Relaxed surfaces of Hf9N4S8 (P-3m1)

Miller indices refer to the conventional cell with roughly a = 6.8 Å, c = 8.8 Å. A slab's termination, or an adsorbate's site, needn't be the most stable one. Unless it was free, the lattice is the bulk crystal's, which may come from another functional.

A (0001) slab (36 Hf, 16 N and 32 S atoms), relaxed in r2SCAN:
84
Lattice="6.8154 0 0 0 11.8047 0 0 0 32.4493" pbc="T T F"
Hf 0 11.796 8.048
S 0 2.122 8.947
S 1.702 4.93 9.042
S 5.113 4.93 9.042
S 1.828 10.736 8.975
S 4.987 10.736 8.975
S 3.408 1.954 9.052
S 0 7.883 9.069
S 3.408 7.861 9.06
Hf 3.408 3.96 10.611
Hf 1.715 6.869 10.618
Hf 5.101 6.869 10.618
Hf 1.711 1 10.657
Hf 5.104 1 10.657
Hf 0 4.012 10.655
Hf 0 9.815 10.663
Hf 3.408 9.762 10.705
N 0 0.005 11.881
N 3.408 0.03 11.862
N 1.719 2.951 11.851
N 5.097 2.951 11.851
N 0 5.892 11.868
N 3.408 5.899 11.878
N 1.702 8.844 11.878
N 5.113 8.844 11.878
Hf 0 1.987 13.04
Hf 3.408 1.974 13.035
Hf 0 7.868 13.042
Hf 1.711 10.832 13.049
Hf 5.105 10.832 13.049
Hf 1.694 4.896 13.07
Hf 5.121 4.896 13.07
Hf 3.408 7.872 13.083
S 3.408 9.847 14.636
S 1.732 1.007 14.704
S 5.084 1.007 14.704
S 0 3.925 14.65
S 3.408 3.891 14.722
S 1.672 6.896 14.714
S 5.144 6.896 14.714
S 0 9.811 14.7
Hf 0 0.008 16.221
Hf 3.408 5.894 16.228
S 0 2.011 17.728
S 1.676 4.895 17.746
S 5.139 4.895 17.746
S 3.408 7.896 17.75
S 1.736 10.811 17.736
S 5.079 10.811 17.736
S 3.408 1.977 17.799
S 0 7.86 17.813
Hf 1.713 1.006 19.379
Hf 5.102 1.006 19.379
Hf 0 3.928 19.414
Hf 3.408 3.916 19.409
Hf 1.697 6.875 19.401
Hf 5.118 6.875 19.401
Hf 0 9.835 19.367
Hf 3.408 9.839 19.407
N 0 0.003 20.571
N 3.408 0.01 20.581
N 1.689 2.951 20.598
N 5.126 2.951 20.598
N 0 5.873 20.587
N 3.408 5.897 20.569
N 1.705 8.863 20.571
N 5.11 8.863 20.571
Hf 0 7.945 21.744
Hf 0 1.942 21.839
Hf 3.408 1.891 21.794
Hf 1.697 4.902 21.792
Hf 5.119 4.902 21.792
Hf 3.408 7.892 21.786
Hf 1.693 10.838 21.832
Hf 5.123 10.838 21.832
S 1.705 0.972 23.407
S 5.11 0.972 23.407
S 0 3.949 23.397
S 0 9.846 23.389
S 3.408 9.824 23.38
S 3.408 3.781 23.502
S 1.579 6.971 23.474
S 5.236 6.971 23.474
Hf 3.408 5.911 24.402

A (0001) slab (18 Hf, 8 N and 16 S atoms), relaxed in r2SCAN with the first 17 atoms held:
42
Lattice="6.8154 0 0 -3.4077 5.9023 0 0 0 30.933" pbc="T T F"
N 0 0 11.862
N 3.408 0 11.862
N -1.704 2.951 11.862
N 1.704 2.951 11.862
Hf 3.408 1.967 13.044
Hf 0 1.982 13.053
Hf -1.691 4.911 13.053
Hf 1.691 4.911 13.053
S 0 3.935 14.641
S 1.731 0.999 14.708
S 5.084 0.999 14.708
S 3.408 3.904 14.708
Hf 0 0 16.225
S 0 1.999 17.741
S -1.677 4.903 17.741
S 1.677 4.903 17.741
S 3.408 1.967 17.809
Hf 0 0 8.047
S 0 2.118 8.965
S -1.573 4.843 8.965
S 1.573 4.843 8.965
S 3.408 1.967 9.051
Hf 1.703 0.983 10.652
Hf 5.113 0.983 10.652
Hf 0 3.935 10.724
Hf 3.408 3.936 10.652
Hf 1.717 0.991 19.383
Hf 5.099 0.991 19.383
Hf 0 3.935 19.398
Hf 3.408 3.92 19.383
N 0 0 20.587
N 3.408 0.009 20.602
N 1.712 2.947 20.602
N 5.104 2.947 20.602
Hf 0 1.965 21.862
Hf 3.408 1.967 21.866
Hf -1.706 4.92 21.862
Hf 1.706 4.92 21.862
S 1.7 0.982 23.408
S 5.115 0.982 23.408
S 0 3.935 23.399
S 3.408 3.939 23.408

A (01-11) slab (27 Hf, 12 N and 24 S atoms), relaxed in r2SCAN with the first 21 atoms held:
63
Lattice="6.8154 0 0 -3.4077 10.5336 0 0 0 27.5279" pbc="T T F"
Hf 0 0.124 12.406
Hf 3.408 0.124 12.389
N 1.704 1.654 12.541
N 5.112 1.654 12.541
Hf 3.408 6.92 12.541
S -1.677 8.736 12.519
S 1.677 8.736 12.519
S 1.677 5.105 12.563
S 5.139 5.105 12.563
Hf 0 3.184 12.694
Hf 3.408 3.183 12.676
Hf 1.691 1.765 14.832
Hf 5.124 1.765 14.832
S 0 10.364 14.925
S 3.408 10.437 14.913
N 0 3.307 14.986
N 3.408 3.307 14.986
S 3.408 6.785 15.047
Hf 1.691 4.849 15.139
Hf 5.124 4.849 15.139
S 0 6.711 15.059
S -1.673 5.528 7.124
S 1.673 5.528 7.124
S 1.674 1.743 7.52
S 5.142 1.743 7.52
Hf 0 7.389 7.703
Hf 3.408 7.409 7.697
N -1.679 8.861 7.697
N 1.679 8.861 7.697
Hf 0 3.739 7.769
Hf 0 10.376 7.97
Hf 3.408 10.354 7.966
S 3.408 6.967 10.045
Hf -1.723 8.968 10.014
Hf 1.723 8.968 10.014
N 0 0.019 10.12
N 3.408 0.007 10.122
S 3.408 3.412 10.135
S 0 3.535 10.144
S 0 7.068 10.068
Hf 1.715 1.564 10.233
Hf 5.1 1.564 10.233
Hf 0 3.434 17.337
Hf 3.408 3.382 17.293
S 1.666 1.504 17.439
S 5.15 1.504 17.439
N 1.713 4.93 17.403
N 5.102 4.93 17.403
Hf 0 6.502 17.509
Hf 3.408 6.468 17.49
S -1.76 8.45 17.45
S 1.76 8.45 17.45
Hf 0 10.251 17.587
Hf 1.683 5.061 19.556
Hf 5.132 5.061 19.556
N 3.408 6.539 19.717
S 0 3.257 19.948
S 3.408 3.287 19.905
N 0 6.63 19.867
Hf -1.725 8.044 19.9
Hf 1.725 8.044 19.9
S 0 9.957 20.056
S 3.408 9.277 21.188

A (01-12) slab (27 Hf, 12 N and 24 S atoms), relaxed in r2SCAN with the first 25 atoms held:
63
Lattice="6.8154 0 0 0 14.6789 0 0 0 26.6252" pbc="T T F"
Hf 1.717 13.174 11.377
Hf 5.099 13.174 11.377
S 1.677 5.634 11.634
S 5.139 5.634 11.634
S 0 11.38 12.109
S 3.408 11.445 12.073
Hf 0 3.867 12.397
Hf 3.408 3.86 12.38
N 1.704 2.373 12.762
N 5.112 2.373 12.762
Hf 0 0.886 13.144
Hf 3.408 0.88 13.128
S 3.408 8.046 13.416
S 0 7.98 13.451
S 1.731 13.791 13.891
S 5.084 13.791 13.891
Hf 1.691 6.252 14.148
Hf 5.124 6.252 14.148
N 0 4.747 14.516
N 3.408 4.747 14.516
Hf 0 12.086 14.516
Hf 1.691 3.242 14.885
Hf 5.124 3.242 14.885
S 1.731 10.381 15.142
S 5.084 10.381 15.142
S 1.817 0.547 7.746
S 4.998 0.547 7.746
Hf 0 2.029 7.96
Hf 3.408 13.702 8.993
Hf 0 13.798 9.011
N 1.681 12.243 9.27
N 5.135 12.243 9.27
Hf 0 10.895 9.774
Hf 3.408 10.864 9.759
S 3.408 3.199 9.87
S 0 3.391 9.878
S 1.742 8.94 9.858
S 5.074 8.94 9.858
Hf 1.699 1.492 10.589
Hf 5.117 1.492 10.589
N 3.408 14.675 10.935
Hf 3.408 7.455 11.123
N 0 14.619 11.076
S 3.408 1.519 15.545
S 0 1.504 15.556
Hf 3.408 8.539 15.824
Hf 0 8.566 15.834
N 1.709 7.047 16.276
N 5.106 7.047 16.276
Hf 0 5.537 16.697
Hf 3.408 5.492 16.69
S 0 12.649 17.023
S 1.694 3.829 17.359
S 5.122 3.829 17.359
Hf 1.715 10.828 17.57
Hf 5.101 10.828 17.57
N 3.408 9.322 17.89
N 0 9.467 18.013
Hf 1.687 7.878 18.246
Hf 5.128 7.878 18.246
S 3.408 12.387 18.403
S 0 6.323 19.217
S 3.408 6.332 19.175

A (02-21) slab (36 Hf, 16 N and 32 S atoms), relaxed in r2SCAN with the first 32 atoms held:
84
Lattice="6.8154 0 0 -3.4077 18.4205 0 0 0 25.766" pbc="T T F"
S -1.677 16.045 10.756
S 1.677 16.045 10.756
Hf 1.691 8.71 11.136
Hf 5.124 8.71 11.136
Hf 0 17.932 11.14
Hf 3.408 17.927 11.157
N 1.704 0.946 11.693
N 5.112 0.946 11.693
N 0 10.156 11.693
N 3.408 10.156 11.693
Hf 0 2.38 12.247
Hf 3.408 2.384 12.229
Hf -1.691 11.602 12.251
Hf 1.691 11.602 12.251
S 1.677 4.267 12.63
S 5.139 4.267 12.63
S 0 13.418 12.667
S 3.408 13.492 12.675
Hf 3.408 6.024 13.091
S 0 16.975 13.507
S 3.408 17.05 13.515
S 1.677 7.78 13.552
S 5.139 7.78 13.552
Hf 1.691 0.445 13.932
Hf 5.124 0.445 13.932
Hf 0 9.667 13.936
Hf 3.408 9.663 13.953
N 0 1.891 14.489
N 3.408 1.891 14.489
N -1.704 11.102 14.489
N 1.704 11.102 14.489
Hf 0 12.54 15.025
S 0 16.21 6.888
S 1.714 6.548 7.189
S 5.102 6.548 7.189
S 3.408 15.219 7.823
Hf 0 5.428 8.441
Hf 0 8.205 8.387
Hf 3.408 7.949 8.533
Hf -1.702 17.032 8.468
Hf 1.702 17.032 8.468
N 3.408 18.403 8.849
N 1.788 9.379 8.927
N 5.027 9.379 8.927
N 3.408 0.053 9.001
Hf 1.715 1.368 9.563
Hf 5.101 1.368 9.563
S 0 3.236 9.592
Hf 0 10.699 9.614
Hf 3.408 10.688 9.617
S 3.408 3.223 9.727
S -1.673 12.575 9.69
S 1.673 12.575 9.69
Hf 3.408 14.316 10.165
S 0 6.812 10.494
S 3.408 6.775 10.647
Hf 3.408 12.556 14.946
Hf 1.692 3.377 14.995
Hf 5.123 3.377 14.995
S 3.408 5.285 15.535
S -1.76 14.458 15.457
S 1.76 14.458 15.457
S 0 5.204 15.582
Hf 0 16.149 16.032
S 0 8.803 16.435
S 3.408 8.833 16.408
S -1.728 17.931 16.494
S 1.728 17.931 16.494
Hf 0 1.402 16.572
Hf 3.408 1.401 16.554
Hf -1.685 10.634 16.59
Hf 1.685 10.634 16.59
N 3.408 12.018 17.113
N 1.694 2.716 17.157
N 5.121 2.716 17.157
N 0 12.064 17.304
Hf -1.722 13.42 17.712
Hf 1.722 13.42 17.712
Hf 0 4.178 17.796
Hf 3.408 4.196 17.759
S 0 15.232 18.355
S 1.718 5.259 19.111
S 5.097 5.259 19.111
S 3.408 14.255 19.286
